Relaxed structures from a DFT study of the gas-phase silylation WCl5 + Si2H6 → W(SiH3)Cl4 + SiH3Cl

They can include metastable forms and fragments. Learned potentials proposed many of the starting structures.

A free molecule (4 Cl, 3 H, 1 Si and 1 W atoms, doublet), relaxed in ωB97X-D3(BJ):
9
pbc="F F F"
W 0.302 1.095 0.235
Cl 2.3 1.539 1.072
Cl -1.272 2.653 -0.222
Cl 0.766 0.946 -1.995
Cl -0.858 0.515 2.114
Si -0.203 -1.354 -0.224
H 0.72 -1.933 -1.228
H -0.168 -2.17 1.012
H -1.586 -1.29 -0.765
